Relaxed structures from a DFT study of SiH2 adsorbed on Si/Ti-terminated C54-TiSi2(131) (axes a < b < c)

They can include metastable forms and reference structures, such as a clean host or a free molecule. Learned potentials proposed many of the starting structures, and made any amorphous part.

A slab (H2Si49Ti24), relaxed in rev-vdW-DF2 with the first 36 atoms held:
75
Lattice="11.2998 0 0 -0.3276 9.7828 0 0 0 25" pbc="T T F"
Ti 2.534 0.134 6.02
Si -0.004 1.211 6
Si 8.731 2.317 6.04
Ti 6.192 3.394 6.02
Si 3.653 4.472 6
Si 1.088 5.578 6.04
Ti 9.849 6.655 6.02
Si 7.311 7.733 6
Si 4.746 8.839 6.04
Si 6.667 0.95 6.575
Si 4.103 2.057 6.615
Ti 1.564 3.134 6.596
Si 10.325 4.211 6.575
Si 7.76 5.317 6.615
Ti 5.221 6.395 6.596
Si 2.682 7.472 6.575
Si 0.117 8.578 6.615
Ti 8.879 9.656 6.596
Si 4.083 0.167 8.302
Si 1.518 1.274 8.342
Ti 10.279 2.351 8.322
Si 7.74 3.428 8.302
Si 5.175 4.535 8.342
Ti 2.636 5.612 8.322
Si 0.098 6.689 8.302
Si 8.832 7.796 8.342
Ti 6.294 8.873 8.322
Si 8.189 1.013 8.918
Ti 5.651 2.09 8.898
Si 3.112 3.168 8.878
Si 0.547 4.274 8.918
Ti 9.308 5.351 8.898
Si 6.769 6.428 8.878
Si 4.204 7.535 8.918
Ti 1.666 8.612 8.898
Si 10.427 9.69 8.878
Si 5.642 0.214 10.603
Si 0.497 2.397 10.606
Si 4.169 5.655 10.622
Si 7.842 8.893 10.604
Ti 3.041 1.337 10.715
Si 9.247 3.522 10.686
Ti 6.701 4.586 10.675
Si 1.607 6.795 10.7
Ti 10.359 7.853 10.683
Ti 9.722 1.04 11.209
Si 7.227 2.137 11.17
Ti 2.083 4.307 11.228
Si 10.879 5.413 11.174
Ti 5.743 7.555 11.234
Si 3.242 8.678 11.188
Si 0.941 0.006 11.282
Si 4.614 3.266 11.303
Si 8.261 6.518 11.278
Si 4.768 1.178 12.813
Ti 7.166 0.246 12.851
Si 1.873 2.459 12.945
Ti 10.771 3.552 12.885
Si 8.321 4.536 12.901
Ti 3.14 6.851 12.904
Si 5.648 5.719 13.022
Si 0.69 7.846 12.957
Si 9.305 8.979 12.963
Ti 2.578 0.072 13.441
Si 11.207 1.068 13.521
Si 8.729 2.106 13.499
Ti 6.198 3.201 13.523
Si 3.559 4.443 13.485
Si 1.041 5.425 13.496
Ti 9.856 6.523 13.453
Si 7.283 7.554 13.497
Si 4.804 8.619 13.596
Si 3.921 2.451 14.672
H 5.481 2.702 15.217
H 3.392 2.216 16.058

A slab (H2Si49Ti24), relaxed in rev-vdW-DF2 with the first 36 atoms held:
75
Lattice="11.2998 0 0 -0.3276 9.7828 0 0 0 25" pbc="T T F"
Ti 2.534 0.134 6.02
Si -0.004 1.211 6
Si 8.731 2.317 6.04
Ti 6.192 3.394 6.02
Si 3.653 4.472 6
Si 1.088 5.578 6.04
Ti 9.849 6.655 6.02
Si 7.311 7.733 6
Si 4.746 8.839 6.04
Si 6.667 0.95 6.575
Si 4.103 2.057 6.615
Ti 1.564 3.134 6.596
Si 10.325 4.211 6.575
Si 7.76 5.317 6.615
Ti 5.221 6.395 6.596
Si 2.682 7.472 6.575
Si 0.117 8.578 6.615
Ti 8.879 9.656 6.596
Si 4.083 0.167 8.302
Si 1.518 1.274 8.342
Ti 10.279 2.351 8.322
Si 7.74 3.428 8.302
Si 5.175 4.535 8.342
Ti 2.636 5.612 8.322
Si 0.098 6.689 8.302
Si 8.832 7.796 8.342
Ti 6.294 8.873 8.322
Si 8.189 1.013 8.918
Ti 5.651 2.09 8.898
Si 3.112 3.168 8.878
Si 0.547 4.274 8.918
Ti 9.308 5.351 8.898
Si 6.769 6.428 8.878
Si 4.204 7.535 8.918
Ti 1.666 8.612 8.898
Si 10.427 9.69 8.878
Si 5.642 0.219 10.608
Si 0.491 2.396 10.596
Si 4.171 5.654 10.618
Si 7.848 8.891 10.604
Ti 3.035 1.338 10.714
Si 9.247 3.531 10.69
Ti 6.702 4.591 10.68
Si 1.614 6.788 10.695
Ti 10.362 7.846 10.675
Ti 9.719 1.045 11.222
Si 7.23 2.147 11.176
Ti 2.09 4.3 11.215
Si 10.883 5.41 11.175
Ti 5.75 7.559 11.214
Si 3.248 8.676 11.196
Si 0.926 0.006 11.282
Si 4.616 3.259 11.292
Si 8.274 6.51 11.283
Ti 7.173 0.247 12.854
Si 4.797 1.184 12.863
Ti 10.765 3.553 12.877
Ti 3.147 6.82 12.903
Si 0.698 7.834 12.922
Si 1.833 2.494 12.983
Si 8.319 4.539 12.958
Si 5.664 5.733 12.987
Si 9.31 8.965 12.957
Ti 6.177 3.234 13.445
Ti 2.576 0.07 13.491
Si 11.189 1.071 13.523
Si 8.704 2.132 13.524
Si 3.63 4.393 13.453
Si 1.08 5.383 13.504
Ti 9.872 6.516 13.458
Si 7.28 7.566 13.504
Si 4.806 8.605 13.569
Si 3.597 2.209 14.668
H 3.043 0.685 15.19
H 3.823 2.606 16.098

A slab (H2Si49Ti24), relaxed in rev-vdW-DF2 with the first 36 atoms held:
75
Lattice="11.2998 0 0 -0.3276 9.7828 0 0 0 25" pbc="T T F"
Ti 2.534 0.134 6.02
Si -0.004 1.211 6
Si 8.731 2.317 6.04
Ti 6.192 3.394 6.02
Si 3.653 4.472 6
Si 1.088 5.578 6.04
Ti 9.849 6.655 6.02
Si 7.311 7.733 6
Si 4.746 8.839 6.04
Si 6.667 0.95 6.575
Si 4.103 2.057 6.615
Ti 1.564 3.134 6.596
Si 10.325 4.211 6.575
Si 7.76 5.317 6.615
Ti 5.221 6.395 6.596
Si 2.682 7.472 6.575
Si 0.117 8.578 6.615
Ti 8.879 9.656 6.596
Si 4.083 0.167 8.302
Si 1.518 1.274 8.342
Ti 10.279 2.351 8.322
Si 7.74 3.428 8.302
Si 5.175 4.535 8.342
Ti 2.636 5.612 8.322
Si 0.098 6.689 8.302
Si 8.832 7.796 8.342
Ti 6.294 8.873 8.322
Si 8.189 1.013 8.918
Ti 5.651 2.09 8.898
Si 3.112 3.168 8.878
Si 0.547 4.274 8.918
Ti 9.308 5.351 8.898
Si 6.769 6.428 8.878
Si 4.204 7.535 8.918
Ti 1.666 8.612 8.898
Si 10.427 9.69 8.878
Si 0.531 2.413 10.619
Si 4.16 5.649 10.642
Si 7.828 8.919 10.619
Si 5.602 0.248 10.676
Ti 3.045 1.325 10.68
Si 9.254 3.509 10.66
Ti 6.705 4.574 10.658
Si 1.592 6.784 10.687
Ti 10.354 7.854 10.69
Ti 9.736 1.055 11.203
Si 7.234 2.134 11.169
Si 4.642 3.227 11.202
Si 10.838 5.403 11.158
Ti 5.748 7.559 11.209
Si 3.226 8.658 11.172
Si 0.942 0.018 11.258
Ti 2.079 4.339 11.339
Si 8.241 6.532 11.276
Ti 7.133 0.293 12.889
Si 4.658 1.334 12.949
Ti 10.795 3.529 12.879
Si 8.345 4.544 12.869
Si 5.678 5.684 12.923
Ti 3.142 6.821 12.949
Si 0.647 7.847 12.913
Si 1.982 2.448 12.981
Si 9.268 9.015 12.965
Ti 2.548 0.008 13.437
Ti 6.26 3.232 13.42
Ti 9.798 6.553 13.419
Si 4.755 8.689 13.427
Si 11.262 1.032 13.478
Si 8.765 2.106 13.525
Si 7.261 7.589 13.486
Si 3.785 4.154 13.567
Si 0.899 5.48 13.605
H 3.322 6.88 14.868
Si 2.659 5.448 15.138
H 2.69 5.499 16.637

A slab (H2Si49Ti24), relaxed in rev-vdW-DF2 with the first 36 atoms held:
75
Lattice="11.2998 0 0 -0.3276 9.7828 0 0 0 25" pbc="T T F"
Ti 2.534 0.134 6.02
Si -0.004 1.211 6
Si 8.731 2.317 6.04
Ti 6.192 3.394 6.02
Si 3.653 4.472 6
Si 1.088 5.578 6.04
Ti 9.849 6.655 6.02
Si 7.311 7.733 6
Si 4.746 8.839 6.04
Si 6.667 0.95 6.575
Si 4.103 2.057 6.615
Ti 1.564 3.134 6.596
Si 10.325 4.211 6.575
Si 7.76 5.317 6.615
Ti 5.221 6.395 6.596
Si 2.682 7.472 6.575
Si 0.117 8.578 6.615
Ti 8.879 9.656 6.596
Si 4.083 0.167 8.302
Si 1.518 1.274 8.342
Ti 10.279 2.351 8.322
Si 7.74 3.428 8.302
Si 5.175 4.535 8.342
Ti 2.636 5.612 8.322
Si 0.098 6.689 8.302
Si 8.832 7.796 8.342
Ti 6.294 8.873 8.322
Si 8.189 1.013 8.918
Ti 5.651 2.09 8.898
Si 3.112 3.168 8.878
Si 0.547 4.274 8.918
Ti 9.308 5.351 8.898
Si 6.769 6.428 8.878
Si 4.204 7.535 8.918
Ti 1.666 8.612 8.898
Si 10.427 9.69 8.878
Si 0.516 2.39 10.627
Si 4.183 5.639 10.624
Si 7.827 8.906 10.616
Si 5.606 0.253 10.672
Ti 3.046 1.324 10.681
Si 9.261 3.514 10.681
Ti 6.713 4.579 10.664
Si 1.621 6.775 10.671
Ti 10.353 7.846 10.652
Ti 9.726 1.037 11.21
Si 7.223 2.144 11.182
Ti 2.084 4.295 11.238
Si 10.887 5.407 11.187
Ti 5.74 7.564 11.235
Si 3.222 8.675 11.205
Si 4.617 3.25 11.28
Si 8.263 6.52 11.274
Si 0.617 9.78 11.259
Si 0.647 7.822 12.847
Ti 7.16 0.284 12.882
Si 4.661 1.281 12.934
Ti 10.796 3.533 12.892
Si 8.337 4.536 12.89
Ti 3.14 6.8 12.904
Si 1.979 2.448 12.973
Si 5.66 5.713 12.957
Si 9.311 8.984 12.959
Ti 6.212 3.249 13.448
Ti 9.855 6.524 13.444
Si 11.258 1.045 13.48
Si 8.751 2.115 13.532
Si 3.682 4.28 13.466
Si 1.038 5.422 13.497
Si 7.333 7.553 13.469
Si 4.837 8.662 13.497
Ti 2.199 9.762 13.511
Si 3.289 7.876 15.146
H 2.597 9.306 15.361
H 3.818 7.78 16.547
